Relaxed point defects in InAlCu2Te4 (I-42m)

Each is one defect in a periodic cell, named by the atoms that it adds and removes. Nearby atoms may have rearranged, and its site needn't be the most stable one. Unless it was free, the lattice is the bulk crystal's, which may come from another functional.

One interstitial H atom (Al6Cu12HIn6Te24, charge +1), loosely relaxed in r2SCAN:
49
Lattice="3.065 -9.195 -6.1316 3.065 9.195 -6.1316 9.195 -3.065 6.1316" pbc="T T T"
Cu 6.129 -3.075 -9.189
H 6.722 2.347 -8.458
Te 7.582 -4.684 -7.805
Te 4.669 -1.461 -7.814
Te 10.812 -1.475 -7.807
Te 4.659 4.703 -7.751
Te 7.812 1.236 -7.593
Al 6.135 -6.153 -6.157
In 9.201 -3.096 -6.136
Al 6.043 -0.098 -6.039
Te 7.604 -7.572 -4.486
Te 10.82 -4.683 -4.467
Te 4.731 -4.621 -4.515
Te 13.683 -1.498 -4.515
Te 4.669 7.561 -4.477
Te 7.615 -1.47 -4.447
Te 10.833 1.431 -4.444
Te 4.671 1.461 -4.449
Te 7.576 4.682 -4.439
Cu 2.806 -5.826 -3.411
Cu 6.196 -9.253 -3.158
Cu 9.202 -6.125 -3.069
Cu 3.055 0.006 -3.06
Cu 12.248 -3.07 -3.05
Cu 6.143 -3.043 -3.034
Cu 9.196 0.009 -3.044
Cu 6.135 3.059 -3.048
Te 10.642 -7.751 -1.683
Te 7.762 -4.506 -1.681
Te 4.516 -1.601 -1.668
Te 10.646 -1.614 -1.67
Te 1.6 1.617 -1.683
Te 7.743 1.614 -1.663
Te 10.651 4.502 -1.67
Al 9.185 -9.193 -0.027
In 12.225 -6.121 -0.025
Al 9.203 -3.057 0.008
Al 3.098 -3.049 0.008
In 0.023 -0.023 -0.034
In 6.146 -0.01 -0.004
In 12.237 -0.018 0.009
Al 9.202 3.056 0.003
In 6.242 -6.025 0.107
Te 10.654 -4.514 1.665
Te 7.746 -1.618 1.665
Te 10.655 1.612 1.668
Cu 9.207 -6.125 3.062
Cu 6.149 -3.074 3.067
Cu 9.193 0.004 3.051

One interstitial H atom (Al6Cu12HIn6Te24, charge -1), loosely relaxed in r2SCAN:
49
Lattice="3.065 -9.195 -6.1316 3.065 9.195 -6.1316 9.195 -3.065 6.1316" pbc="T T T"
In 6.127 0.002 -12.202
Cu 6.102 -3.079 -9.175
Cu 9.177 0.06 -9.14
Cu 6.109 3.179 -9.082
Te 7.59 -4.684 -7.8
Te 4.678 -1.437 -7.785
Te 10.839 -1.427 -7.799
Te 7.589 1.515 -7.744
Te 4.853 4.87 -7.616
Al 6.131 -6.149 -6.151
In 9.232 -3.067 -6.162
In 3.156 3.176 -6.209
Al 6.141 0.023 -6.12
Al 12.266 0.015 -6.094
In 9.233 3.082 -6.073
Te 7.569 -7.551 -4.458
Te 4.67 -4.702 -4.512
Te 10.829 -4.66 -4.461
Te 7.65 -1.425 -4.501
Te 4.667 1.492 -4.506
Te 13.748 -1.388 -4.415
Te 10.854 1.478 -4.406
Te 7.643 4.606 -4.361
Te 4.637 7.639 -4.37
Cu 6.187 -3.089 -3.207
Cu 3.005 0.05 -3.196
Cu 9.2 -6.106 -3.065
Cu 12.278 -3.032 -3.065
Cu 9.188 0.05 -3.011
Cu 6.143 2.998 -3.012
Cu 12.344 3.05 -2.956
Cu 9.249 6.089 -3.001
Te 4.52 -1.6 -1.953
Te 10.643 -7.74 -1.665
Te 7.73 -4.497 -1.68
Te 10.678 -1.573 -1.656
Te 1.6 1.585 -1.667
Te 10.674 4.493 -1.592
Te 7.666 1.526 -1.549
In 12.259 -6.127 -0.009
Al 9.201 -3.042 -0.026
Al 9.171 3.015 0.015
In 5.902 -0.25 0.089
Al 3.52 -2.629 0.29
H 4.56 -1.594 1.056
Te 10.609 -4.534 1.622
Te 7.774 -1.649 1.687
Te 10.659 1.591 1.669
Cu 9.201 -0.005 3.073

One interstitial H atom (Al6Cu12HIn6Te24, atomic moments summing to 0.6 μB), relaxed in r2SCAN:
49
Lattice="3.065 -9.195 -6.1316 3.065 9.195 -6.1316 9.195 -3.065 6.1316" pbc="T T T"
Cu 6.132 -3.074 -9.185
H 6.707 2.396 -8.356
Te 7.569 -4.692 -7.792
Te 4.672 -1.461 -7.813
Te 10.815 -1.46 -7.805
Te 4.664 4.722 -7.769
Te 7.785 1.178 -7.621
Al 6.124 -6.154 -6.151
In 9.203 -3.09 -6.137
Al 6.058 -0.096 -6.059
Al 12.241 -0.002 -6.14
Te 7.604 -7.567 -4.486
Te 10.833 -4.69 -4.475
Te 4.728 -4.64 -4.496
Te 13.67 -1.485 -4.508
Te 4.689 1.452 -4.457
Te 4.681 7.542 -4.482
Te 7.606 -1.462 -4.447
Te 10.851 1.406 -4.442
Te 7.524 4.734 -4.417
Cu 2.82 -5.854 -3.369
Cu 6.202 -9.263 -3.186
Cu 9.213 -6.128 -3.071
Cu 3.062 0.006 -3.063
Cu 12.252 -3.069 -3.049
Cu 6.143 -3.045 -3.04
Cu 9.205 0.006 -3.041
Cu 6.131 3.063 -3.044
Te 10.627 -7.771 -1.679
Te 7.805 -4.469 -1.709
Te 4.511 -1.611 -1.669
Te 10.649 -1.62 -1.663
Te 1.608 1.625 -1.689
Te 7.75 1.617 -1.669
Te 10.634 4.503 -1.692
In 12.226 -6.136 -0.032
Al 3.089 -3.055 0.01
Al 9.212 -3.062 -0.002
In 0.015 -0.025 -0.021
In 6.148 -0.015 -0.011
In 12.254 -0.013 -0.002
Al 9.213 3.063 -0.01
In 6.22 -6.017 0.099
Te 10.653 -4.511 1.665
Te 7.755 -1.624 1.66
Te 10.653 1.619 1.662
Cu 9.193 0.005 3.047
Cu 9.197 -6.121 3.051
Cu 6.14 -3.058 3.066
